Relaxed structures from a DFT study of a C dangling bond (backed by three Si, a C adatom over a second-layer C) near the interface of SiO2 on the polar faces of 4H-SiC

They can include metastable forms and reference structures, such as a clean host or a free molecule. Learned potentials proposed many of the starting structures, and made any amorphous part.

A periodic cell (C91H7O63Si120, charge +1), relaxed in r2SCAN:
281
Lattice="11.0972 0 0 -0.4268 11.089 0 -0.8096 0.6209 25.9901" pbc="T T T"
C 4.059 4.635 0.501
C 4.93 1.634 0.643
C 3.168 7.625 0.623
C 7.958 1.041 0.732
C 0.969 5.301 0.723
C 6.156 6.862 0.696
C 8.274 9.027 0.697
C 10.848 0.111 0.758
C 1.883 2.382 0.755
C 10.01 3.051 0.78
C 7.03 3.889 0.774
C 9.181 6.066 0.81
C 0.181 8.289 0.799
C 5.302 9.815 0.779
C 2.315 10.56 0.753
Si 3.624 2.898 1.226
Si 2.752 5.853 1.162
Si 6.593 2.174 1.341
Si 5.736 5.13 1.287
Si 7.851 7.321 1.345
Si 4.875 8.084 1.325
Si 1.894 8.818 1.334
Si 7.031 10.321 1.263
Si 1.456 0.661 1.37
Si 0.602 3.579 1.375
Si 8.735 4.317 1.383
Si -0.228 6.585 1.429
Si 9.98 9.499 1.369
Si 4.031 11.042 1.353
Si 9.631 1.364 1.487
C 2.748 5.842 3.125
C 6.592 2.151 3.233
C 3.617 2.898 3.16
C 5.727 5.111 3.193
C 7.873 7.318 3.232
C 4.877 8.07 3.215
C 1.903 8.804 3.228
C 7.032 10.311 3.19
C 4.033 11.035 3.237
C 1.466 0.668 3.255
C 9.599 1.388 3.327
C 0.616 3.609 3.259
C 8.733 4.356 3.261
C -0.224 6.571 3.286
C 9.997 9.521 3.256
Si 3.182 1.178 3.846
Si 5.308 3.386 3.835
Si 2.337 4.125 3.814
Si 7.436 5.593 3.849
Si 4.447 6.339 3.817
Si 1.494 7.071 3.844
Si 6.59 8.57 3.83
Si 6.169 0.429 3.853
Si 0.207 1.895 3.913
Si 8.296 2.632 3.885
Si 10.442 4.843 3.886
Si 9.579 7.803 3.881
Si 3.605 9.306 3.855
Si 0.617 10.026 3.87
Si 8.724 10.752 3.891
C 5.311 3.381 5.744
C 2.338 4.124 5.735
C 7.44 5.595 5.75
C 4.453 6.34 5.73
C 1.489 7.072 5.748
C 6.59 8.564 5.738
C 6.168 0.419 5.754
C 3.182 1.172 5.755
C 0.198 1.897 5.794
C 8.295 2.633 5.773
C 10.439 4.849 5.773
C 9.582 7.807 5.771
C 3.606 9.303 5.756
C 0.62 10.029 5.77
C 8.723 10.758 5.78
Si 1.48 0.668 6.393
Si 9.578 1.399 6.385
Si 6.583 2.141 6.376
Si 3.609 2.892 6.376
Si 0.634 3.627 6.38
Si 8.725 4.361 6.373
Si 5.729 5.108 6.36
Si 2.76 5.843 6.374
Si -0.221 6.578 6.37
Si 7.865 7.325 6.362
Si 4.883 8.066 6.363
Si 1.906 8.798 6.38
Si 10.009 9.533 6.389
Si 7.013 10.278 6.387
Si 4.035 11.026 6.38
C 1.478 0.671 8.29
C 9.576 1.4 8.271
C 6.581 2.134 8.273
C 3.61 2.886 8.282
C 0.635 3.627 8.272
C 8.728 4.359 8.263
C 5.729 5.109 8.257
C 2.757 5.843 8.279
C -0.22 6.581 8.259
C 7.865 7.33 8.251
C 4.884 8.065 8.265
C 1.905 8.798 8.277
C 10.01 9.538 8.28
C 7.013 10.282 8.286
C 4.033 11.022 8.284
Si 9.158 6.105 8.846
Si 7.872 0.918 8.911
Si 4.877 1.652 8.93
Si 1.908 2.399 8.916
Si 10.027 3.117 8.87
Si 7.002 3.863 8.856
Si 4.028 4.608 8.909
Si 1.052 5.348 8.906
Si 6.16 6.835 8.884
Si 3.186 7.568 8.91
Si 0.197 8.305 8.893
Si 8.296 9.05 8.895
Si 5.306 9.786 8.915
Si 2.33 10.524 8.909
Si -0.663 11.268 8.9
C 7.001 3.856 10.735
C 9.155 6.105 10.721
C 7.875 0.922 10.829
C 1.908 2.406 10.829
C 10.032 3.113 10.762
C 4.03 4.608 10.822
C 1.051 5.345 10.825
C 6.161 6.834 10.788
C 3.19 7.57 10.823
C 0.193 8.301 10.789
C 8.296 9.053 10.796
C 5.306 9.786 10.826
C 2.325 10.525 10.803
C -0.666 11.274 10.799
C 4.873 1.651 10.866
Si 8.727 4.361 11.207
Si 1.473 0.673 11.41
Si 9.589 1.412 11.441
Si 6.592 2.153 11.438
Si 0.617 3.619 11.445
Si 5.752 5.099 11.375
Si -0.248 6.574 11.386
Si 7.874 7.317 11.375
Si 1.897 8.803 11.419
Si 10.013 9.544 11.395
Si 7.014 10.279 11.439
Si 3.599 2.901 11.499
Si 2.763 5.848 11.454
Si 4.895 8.066 11.464
Si 4.017 10.997 11.477
C 8.737 4.335 12.997
C 1.476 0.677 13.269
C 5.781 5.082 13.259
C -0.272 6.558 13.295
C 7.895 7.303 13.277
C 1.877 8.803 13.297
C 10.018 9.552 13.269
C 7.016 10.282 13.332
C 9.598 1.423 13.428
C 6.592 2.158 13.376
C 0.594 3.611 13.403
C 2.779 5.862 13.367
C 4.913 8.06 13.412
C 4.011 10.977 13.403
C 3.587 2.919 13.472
Si 8.312 2.714 13.848
Si 10.35 4.835 13.815
Si 7.514 5.55 13.753
Si 4.533 6.313 13.937
Si 1.437 7.091 13.912
Si 9.595 7.824 13.864
Si 0.618 10.047 13.898
Si 8.728 10.751 13.94
Si 6.149 0.406 13.976
Si 3.161 1.143 13.975
Si 0.237 1.863 14.009
Si 5.341 3.411 13.979
Si 6.644 8.547 13.978
Si 3.55 9.219 14.046
Si 2.269 4.196 14.06
C 8.711 4.39 14.685
H 1.252 7.151 15.356
O 9.525 7.939 15.49
O 0.664 10.216 15.542
O 6.05 0.43 15.586
O 2.957 1.023 15.603
O 5.54 3.636 15.597
O 4.801 6.163 15.555
O 6.983 8.563 15.604
O 8.732 10.512 15.569
O 0.437 1.666 15.662
O 1.975 4.485 15.664
O 3.319 8.937 15.657
Si 1.533 0.543 16.244
Si 8.479 9.006 16.155
Si 5.191 4.917 16.537
H 10.426 1.793 17.139
Si 2.393 5.128 17.113
O 2.445 6.744 17.093
Si 3.078 8.243 17.128
Si 6.225 0.741 17.156
O 7.458 1.773 17.293
O 3.874 4.552 17.393
O 4.889 1.451 17.747
O 6.272 5.296 17.661
O 8.753 8.965 17.715
O 4.544 8.174 17.785
O 1.225 11.504 17.838
O 6.085 10.394 17.861
O 10.012 1.516 17.966
O 2.086 9.106 18.07
O 1.498 4.572 18.334
Si 8.602 2.162 18.377
O 8.727 3.784 18.466
Si 5.579 9.06 18.644
O 8.959 6.488 18.682
Si 8.393 7.984 18.952
O 6.779 8.058 19.047
Si 1.475 10.322 18.957
Si 4.563 2.212 19.15
O 3.003 2.605 19.278
Si 5.899 5.036 19.264
O 5.504 3.479 19.397
Si 8.721 5.073 19.453
O 0.057 10.013 19.648
Si 1.887 3.697 19.666
H 4.845 5.924 19.743
O 8.139 1.475 19.769
O 4.847 9.552 19.98
O 7.254 5.223 20.125
O 0.54 2.977 20.203
O 2.503 10.667 20.177
O 4.972 1.158 20.294
O 9.045 8.585 20.285
O 9.826 4.859 20.604
Si 4.058 10.762 20.68
Si 10.084 9.698 20.822
O 2.433 4.659 20.878
Si 8.656 1.177 21.27
Si -0.511 3.598 21.288
O 9.239 10.995 21.292
O 9.516 2.482 21.72
O 1.05 6.71 21.75
O -0.235 9.039 22.08
O 7.343 0.937 22.205
Si 1.647 5.259 22.174
O 4.521 10.663 22.228
O 0.405 4.227 22.49
Si 0.191 7.646 22.757
Si 5.621 11.525 23.07
O 9.963 6.801 23.199
O 2.528 5.52 23.507
O 5.216 1.572 23.83
O 1.138 7.921 24.048
O 8.83 4.464 24.097
O 4.104 3.703 24.22
O 9.762 2.034 24.312
O 5.08 5.99 24.31
O 3.935 8.182 24.266
O 6.677 8.247 24.276
O 2.389 10.119 24.331
O 8.709 10.375 24.329
O 6.162 10.657 24.308
O -0.003 11.239 24.328
O 2.617 1.587 24.364
Si 9.589 5.881 24.468
Si 3.677 5.18 24.602
Si 4.071 2.207 24.746
Si 5.321 7.514 24.815
Si 2.44 8.563 24.761
Si 7.316 9.671 24.832
Si 1.497 11.32 24.898
Si 9.63 11.628 24.881
Si 8.795 3.125 25.04
O 7.443 2.142 25.324
O -0.095 5.665 25.283
O 8.549 6.769 25.353
H 0.992 3.015 25.649
H 6.253 4.498 25.669
H -0.649 8.862 25.693
H 4.46 10.446 25.676

A periodic cell (C91H7O63Si120, net moment 1 μB), relaxed in r2SCAN:
281
Lattice="11.0972 0 0 -0.4268 11.089 0 -0.8096 0.6209 25.9901" pbc="T T T"
C 4.058 4.635 0.5
C 4.931 1.633 0.641
C 3.168 7.624 0.622
C 7.959 1.04 0.731
C 0.97 5.3 0.723
C 6.156 6.862 0.695
C 8.273 9.027 0.695
C 10.848 0.111 0.757
C 1.884 2.381 0.753
C 10.011 3.051 0.779
C 7.031 3.889 0.772
C 9.181 6.066 0.809
C 0.181 8.288 0.797
C 5.302 9.814 0.777
C 2.316 10.559 0.752
Si 3.624 2.898 1.228
Si 2.752 5.852 1.166
Si 6.594 2.174 1.343
Si 5.736 5.129 1.288
Si 7.851 7.32 1.345
Si 4.876 8.083 1.327
Si 1.893 8.817 1.336
Si 7.031 10.32 1.266
Si 1.457 0.66 1.372
Si 0.603 3.578 1.378
Si 8.736 4.316 1.385
Si -0.228 6.584 1.43
Si 9.98 9.499 1.37
Si 4.032 11.042 1.355
Si 9.631 1.364 1.489
C 2.749 5.841 3.123
C 6.593 2.151 3.231
C 3.618 2.898 3.158
C 5.727 5.11 3.191
C 7.874 7.317 3.23
C 4.877 8.069 3.213
C 1.903 8.803 3.226
C 7.032 10.31 3.189
C 4.034 11.034 3.235
C 1.466 0.668 3.253
C 9.6 1.388 3.325
C 0.616 3.608 3.258
C 8.733 4.355 3.26
C -0.224 6.57 3.284
C 9.997 9.52 3.254
Si 3.183 1.177 3.849
Si 5.308 3.386 3.839
Si 2.337 4.123 3.818
Si 4.448 6.338 3.821
Si 1.493 7.07 3.847
Si 6.591 8.569 3.834
Si 6.17 0.429 3.857
Si 0.208 1.895 3.916
Si 8.296 2.632 3.888
Si 10.443 4.842 3.89
Si 7.436 5.593 3.853
Si 9.579 7.802 3.884
Si 3.605 9.305 3.858
Si 0.617 10.025 3.872
Si 8.725 10.751 3.895
C 5.312 3.38 5.742
C 2.337 4.122 5.733
C 7.441 5.594 5.747
C 4.454 6.339 5.729
C 1.488 7.071 5.746
C 6.591 8.563 5.736
C 6.169 0.42 5.752
C 3.183 1.171 5.751
C 0.198 1.896 5.792
C 8.295 2.632 5.772
C 10.439 4.848 5.771
C 9.582 7.806 5.768
C 3.607 9.301 5.753
C 0.62 10.028 5.766
C 8.724 10.758 5.778
Si 1.481 0.666 6.395
Si 9.578 1.4 6.393
Si 6.585 2.141 6.383
Si 3.61 2.89 6.38
Si 0.633 3.626 6.387
Si 8.725 4.36 6.379
Si 5.731 5.107 6.367
Si 2.759 5.842 6.378
Si -0.223 6.576 6.377
Si 7.866 7.323 6.37
Si 4.884 8.065 6.368
Si 1.906 8.796 6.383
Si 10.01 9.531 6.393
Si 7.014 10.278 6.392
Si 4.036 11.025 6.384
C 1.48 0.668 8.283
C 9.577 1.401 8.272
C 6.582 2.136 8.273
C 3.611 2.884 8.277
C 0.633 3.626 8.273
C 8.728 4.359 8.26
C 5.731 5.106 8.257
C 2.756 5.842 8.274
C -0.222 6.579 8.259
C 7.866 7.327 8.251
C 4.886 8.063 8.263
C 1.906 8.796 8.273
C 10.011 9.537 8.275
C 7.013 10.281 8.281
C 4.035 11.021 8.281
Si 7.872 0.917 8.918
Si 4.88 1.652 8.935
Si 1.909 2.398 8.917
Si 10.021 3.122 8.888
Si 7.008 3.864 8.873
Si 4.029 4.607 8.912
Si 1.051 5.347 8.912
Si 9.156 6.098 8.861
Si 6.162 6.832 8.896
Si 3.188 7.565 8.912
Si 0.197 8.302 8.897
Si 8.297 9.049 8.899
Si 5.308 9.784 8.918
Si 2.331 10.522 8.909
Si -0.662 11.266 8.901
C 7.007 3.856 10.744
C 9.154 6.098 10.729
C 7.877 0.921 10.827
C 1.91 2.402 10.818
C 10.023 3.121 10.776
C 4.029 4.607 10.81
C 1.049 5.343 10.819
C 6.164 6.831 10.79
C 3.192 7.567 10.819
C 0.194 8.297 10.785
C 8.296 9.053 10.786
C 5.309 9.783 10.823
C 2.328 10.522 10.798
C -0.662 11.272 10.788
C 4.877 1.648 10.861
Si 8.718 4.37 11.282
Si 1.475 0.672 11.405
Si 9.593 1.414 11.445
Si 0.616 3.615 11.448
Si 5.756 5.093 11.396
Si 2.761 5.842 11.448
Si -0.255 6.569 11.398
Si 7.882 7.312 11.396
Si 1.898 8.799 11.417
Si 10.013 9.542 11.392
Si 7.02 10.278 11.438
Si 6.597 2.158 11.451
Si 3.601 2.901 11.494
Si 4.9 8.06 11.466
Si 4.02 10.995 11.476
C 8.708 4.362 13.06
C 5.765 5.074 13.248
C 1.481 0.672 13.263
C -0.271 6.555 13.297
C 7.907 7.315 13.264
C 1.881 8.798 13.293
C 10.025 9.553 13.262
C 7.018 10.284 13.329
C 9.608 1.415 13.403
C 6.595 2.156 13.379
C 0.605 3.602 13.386
C 2.769 5.859 13.351
C 4.916 8.053 13.412
C 4.014 10.973 13.399
C 3.587 2.912 13.46
Si 10.357 4.822 13.834
Si 8.328 2.708 13.867
Si 4.525 6.298 13.925
Si 1.432 7.083 13.904
Si 9.59 7.822 13.85
Si 0.621 10.043 13.889
Si 8.736 10.754 13.927
Si 6.154 0.41 13.97
Si 3.164 1.142 13.964
Si 0.237 1.862 13.992
Si 5.342 3.417 13.962
Si 2.272 4.189 14.045
Si 7.451 5.611 13.991
Si 6.659 8.537 13.975
Si 3.555 9.212 14.039
C 8.755 4.352 14.747
H 1.267 7.145 15.35
O 9.533 7.953 15.482
O 0.671 10.213 15.536
O 6.045 0.423 15.584
O 2.959 1.024 15.596
O 5.514 3.629 15.592
O 4.694 6.152 15.558
O 6.983 8.595 15.607
O 8.746 10.526 15.56
O 0.434 1.661 15.651
O 2.001 4.475 15.658
O 3.318 8.936 15.656
Si 8.487 9.018 16.139
Si 1.533 0.545 16.227
Si 5.189 4.926 16.513
Si 6.214 0.744 17.146
H 10.403 1.774 17.093
Si 2.408 5.122 17.102
O 2.429 6.742 17.114
Si 3.074 8.236 17.119
O 7.442 1.778 17.301
O 3.887 4.555 17.413
O 6.267 5.307 17.648
O 4.877 1.455 17.74
O 8.757 8.978 17.706
O 4.54 8.171 17.786
O 1.225 11.508 17.827
O 10.008 1.529 17.942
O 6.071 10.404 17.869
O 2.09 9.107 18.067
O 1.503 4.562 18.323
Si 8.6 2.167 18.362
O 8.723 3.788 18.468
Si 5.575 9.061 18.636
O 8.963 6.497 18.681
Si 8.394 7.995 18.935
Si 1.48 10.328 18.941
O 6.781 8.066 19.041
Si 4.565 2.217 19.142
Si 5.889 5.043 19.242
O 3.003 2.599 19.294
O 5.505 3.482 19.399
Si 8.711 5.082 19.444
O 0.065 10.022 19.648
Si 1.886 3.698 19.655
H 4.837 5.927 19.735
O 8.155 1.478 19.763
O 4.847 9.544 19.982
O 7.242 5.235 20.112
O 0.535 2.985 20.2
O 2.508 10.675 20.166
O 4.985 1.158 20.282
O 9.046 8.595 20.274
O 9.811 4.865 20.604
Si 4.062 10.765 20.667
Si 10.086 9.703 20.812
O 2.429 4.661 20.873
Si 8.662 1.182 21.263
Si -0.518 3.607 21.279
O 9.246 11 21.295
O 9.517 2.487 21.724
O 1.051 6.714 21.748
O -0.238 9.04 22.076
O 7.346 0.94 22.2
Si 1.645 5.26 22.168
O 4.519 10.672 22.22
O 0.399 4.235 22.485
Si 0.19 7.649 22.753
Si 5.623 11.529 23.06
O 9.964 6.802 23.198
O 2.526 5.517 23.504
O 5.22 1.574 23.828
O 1.137 7.924 24.045
O 8.831 4.464 24.097
O 4.102 3.703 24.219
O 9.765 2.035 24.313
O 5.078 5.99 24.307
O 3.933 8.182 24.265
O 6.675 8.248 24.275
O 2.389 10.118 24.331
O 8.709 10.376 24.328
O 6.162 10.657 24.298
O -0.002 11.239 24.328
O 2.62 1.585 24.363
Si 9.59 5.881 24.467
Si 3.674 5.18 24.601
Si 4.073 2.207 24.746
Si 5.319 7.513 24.816
Si 2.439 8.562 24.762
Si 7.314 9.673 24.83
Si 1.498 11.32 24.899
Si 9.631 11.628 24.881
Si 8.797 3.125 25.041
O 7.445 2.142 25.322
O -0.094 5.667 25.282
O 8.549 6.768 25.35
H 0.992 3.015 25.648
H 6.253 4.498 25.668
H -0.649 8.861 25.692
H 4.462 10.446 25.674

A periodic cell (C91H7O63Si120, charge +1), relaxed in HSE06:
281
Lattice="11.0972 0 0 -0.4268 11.089 0 -0.8096 0.6209 25.9901" pbc="T T T"
C 4.057 4.635 0.514
C 3.165 7.625 0.639
C 7.962 1.048 0.746
C 4.933 1.635 0.66
C 0.967 5.301 0.735
C 6.153 6.864 0.715
C 8.27 9.033 0.714
C 10.849 0.115 0.781
C 1.885 2.383 0.775
C 10.012 3.053 0.806
C 7.03 3.892 0.793
C 9.182 6.069 0.817
C 0.18 8.291 0.819
C 5.304 9.818 0.794
C 2.316 10.562 0.773
Si 3.626 2.899 1.241
Si 2.749 5.853 1.179
Si 5.733 5.13 1.301
Si 4.873 8.086 1.34
Si 7.032 10.328 1.281
Si 1.457 0.663 1.391
Si 6.595 2.177 1.361
Si 0.604 3.58 1.396
Si 8.735 4.321 1.401
Si -0.228 6.585 1.446
Si 7.851 7.323 1.357
Si 1.893 8.82 1.352
Si 9.978 9.501 1.386
Si 4.033 11.044 1.37
Si 9.631 1.366 1.51
C 2.748 5.843 3.135
C 6.593 2.153 3.249
C 3.619 2.899 3.172
C 5.726 5.112 3.205
C 7.874 7.319 3.243
C 4.876 8.072 3.227
C 1.903 8.805 3.242
C 7.032 10.314 3.203
C 1.466 0.669 3.272
C 9.6 1.389 3.346
C 0.617 3.61 3.276
C 8.733 4.358 3.276
C -0.224 6.572 3.301
C 9.997 9.522 3.27
C 4.034 11.037 3.251
Si 5.308 3.388 3.846
Si 2.339 4.126 3.825
Si 4.446 6.341 3.826
Si 6.59 8.572 3.838
Si 6.169 0.431 3.865
Si 3.183 1.179 3.858
Si 0.209 1.896 3.926
Si 8.296 2.634 3.896
Si 10.443 4.844 3.898
Si 7.435 5.595 3.858
Si 1.495 7.072 3.854
Si 9.579 7.804 3.891
Si 3.605 9.307 3.866
Si 0.617 10.026 3.881
Si 8.724 10.752 3.904
C 2.339 4.125 5.741
C 4.453 6.342 5.735
C 6.59 8.565 5.742
C 6.169 0.42 5.761
C 3.183 1.173 5.762
C 0.199 1.898 5.803
C 8.295 2.634 5.781
C 5.311 3.381 5.751
C 10.44 4.849 5.781
C 7.44 5.596 5.755
C 1.49 7.072 5.754
C 9.583 7.807 5.777
C 3.607 9.304 5.762
C 0.62 10.029 5.777
C 8.723 10.758 5.788
Si 1.481 0.668 6.397
Si 9.578 1.399 6.388
Si 6.583 2.141 6.38
Si 3.61 2.892 6.381
Si 0.636 3.628 6.384
Si 8.725 4.362 6.376
Si 5.729 5.109 6.362
Si 2.76 5.844 6.378
Si -0.22 6.578 6.372
Si 7.865 7.327 6.364
Si 4.883 8.067 6.365
Si 1.907 8.798 6.383
Si 10.01 9.533 6.393
Si 7.013 10.279 6.392
Si 4.035 11.027 6.384
C 7.865 7.33 8.249
C 1.479 0.67 8.29
C 9.577 1.399 8.27
C 6.58 2.134 8.273
C 3.611 2.886 8.282
C 0.637 3.627 8.272
C 8.729 4.359 8.263
C 5.729 5.109 8.256
C 2.758 5.843 8.279
C -0.219 6.581 8.258
C 4.885 8.066 8.264
C 1.907 8.798 8.277
C 10.011 9.538 8.28
C 7.012 10.282 8.286
C 4.034 11.022 8.284
Si 9.159 6.106 8.839
Si 7.872 0.918 8.909
Si 4.878 1.652 8.929
Si 1.91 2.399 8.914
Si 10.029 3.116 8.865
Si 7.001 3.862 8.851
Si 4.029 4.607 8.906
Si 1.053 5.348 8.904
Si 6.16 6.835 8.88
Si 3.187 7.567 8.907
Si 0.198 8.305 8.889
Si 8.296 9.05 8.891
Si 5.306 9.786 8.912
Si 2.331 10.523 8.906
Si -0.663 11.267 8.897
C 7 3.854 10.724
C 9.157 6.105 10.71
C 7.876 0.922 10.823
C 1.909 2.405 10.822
C 10.034 3.11 10.753
C 4.03 4.606 10.814
C 1.052 5.343 10.817
C 6.161 6.834 10.78
C 3.191 7.568 10.816
C 0.194 8.3 10.781
C 8.296 9.052 10.787
C 5.306 9.786 10.82
C 2.327 10.524 10.797
C -0.665 11.274 10.791
C 4.873 1.649 10.86
Si 8.728 4.36 11.188
Si 1.474 0.673 11.398
Si 9.59 1.411 11.433
Si 6.593 2.153 11.428
Si 0.618 3.617 11.435
Si 5.753 5.098 11.362
Si 2.765 5.847 11.443
Si -0.247 6.573 11.373
Si 7.875 7.316 11.361
Si 1.898 8.802 11.408
Si 10.014 9.543 11.382
Si 7.015 10.279 11.428
Si 3.599 2.9 11.491
Si 4.895 8.065 11.455
Si 4.018 10.996 11.471
C 8.739 4.332 12.973
C 5.783 5.081 13.241
C 1.476 0.676 13.255
C -0.27 6.554 13.277
C 7.896 7.299 13.258
C 1.878 8.8 13.283
C 10.019 9.549 13.252
C 7.016 10.282 13.319
C 9.598 1.42 13.414
C 6.593 2.157 13.361
C 0.594 3.608 13.389
C 2.781 5.86 13.352
C 4.914 8.059 13.398
C 4.012 10.975 13.396
C 3.587 2.919 13.46
Si 7.517 5.546 13.726
Si 8.314 2.714 13.822
Si 10.35 4.832 13.789
Si 9.597 7.821 13.842
Si 4.536 6.311 13.919
Si 1.438 7.087 13.893
Si 0.619 10.046 13.879
Si 8.729 10.745 13.923
Si 6.151 0.408 13.966
Si 3.159 1.141 13.962
Si 0.236 1.86 13.994
Si 5.342 3.412 13.962
Si 2.268 4.196 14.045
Si 6.648 8.544 13.958
Si 3.55 9.216 14.034
C 8.712 4.388 14.645
H 1.253 7.144 15.338
O 4.809 6.16 15.534
O 9.529 7.928 15.465
O 0.662 10.215 15.519
O 8.736 10.497 15.548
O 6.062 0.445 15.574
O 2.948 1.021 15.586
O 0.433 1.659 15.644
O 5.545 3.642 15.575
O 1.969 4.491 15.645
O 6.99 8.554 15.578
O 3.318 8.933 15.643
Si 8.483 8.992 16.129
Si 1.527 0.537 16.224
Si 5.191 4.916 16.517
Si 6.221 0.747 17.147
H 10.417 1.809 17.114
Si 2.393 5.133 17.091
O 2.445 6.746 17.066
Si 3.071 8.245 17.115
O 7.46 1.765 17.302
O 3.871 4.554 17.365
O 6.263 5.29 17.649
O 4.889 1.466 17.732
O 8.75 8.941 17.688
O 4.529 8.189 17.787
O 6.063 10.399 17.849
O 1.22 11.487 17.817
O 10.016 1.542 17.947
O 2.068 9.094 18.054
O 1.507 4.588 18.321
Si 8.605 2.163 18.376
O 8.71 3.784 18.472
Si 5.572 9.068 18.64
O 8.949 6.482 18.693
Si 8.386 7.982 18.937
Si 1.471 10.314 18.942
O 6.775 8.068 19.031
Si 4.551 2.218 19.134
Si 5.882 5.038 19.25
O 2.993 2.612 19.261
O 5.483 3.485 19.393
Si 8.702 5.069 19.46
Si 1.886 3.711 19.651
H 4.829 5.931 19.722
O 0.062 10.014 19.653
O 8.165 1.471 19.77
O 4.858 9.558 19.984
O 7.231 5.224 20.118
O 0.536 2.999 20.183
O 2.51 10.655 20.153
O 4.957 1.161 20.272
O 9.042 8.592 20.261
O 9.796 4.843 20.616
Si 4.057 10.766 20.669
Si 10.084 9.688 20.818
O 2.435 4.663 20.868
Si 8.668 1.169 21.272
Si -0.51 3.595 21.282
O 9.238 10.978 21.297
O 9.542 2.461 21.726
O 1.056 6.7 21.763
O -0.244 9.013 22.071
O 7.346 0.941 22.198
Si 1.655 5.248 22.173
O 4.519 10.686 22.216
O 0.414 4.218 22.476
Si 0.196 7.635 22.766
Si 5.625 11.532 23.064
O 9.976 6.789 23.224
O 2.535 5.494 23.508
O 5.223 1.57 23.841
O 1.147 7.923 24.05
O 8.831 4.464 24.131
O 4.121 3.702 24.245
O 9.753 2.034 24.339
O 5.074 5.997 24.328
O 3.933 8.189 24.289
O 6.674 8.25 24.306
O 6.168 10.656 24.295
O 2.627 1.586 24.386
O 2.379 10.12 24.353
O 8.712 10.379 24.361
O -0.002 11.254 24.355
Si 9.592 5.879 24.494
Si 3.678 5.176 24.614
Si 4.081 2.205 24.762
Si 5.315 7.518 24.837
Si 2.437 8.566 24.777
Si 7.313 9.678 24.848
Si 1.498 11.327 24.92
Si 9.63 11.632 24.907
Si 8.794 3.124 25.07
O -0.099 5.668 25.315
O 7.444 2.146 25.362
O 8.556 6.766 25.377
H 0.993 3.012 25.671
H 6.252 4.5 25.688
H -0.65 8.866 25.715
H 4.466 10.45 25.691
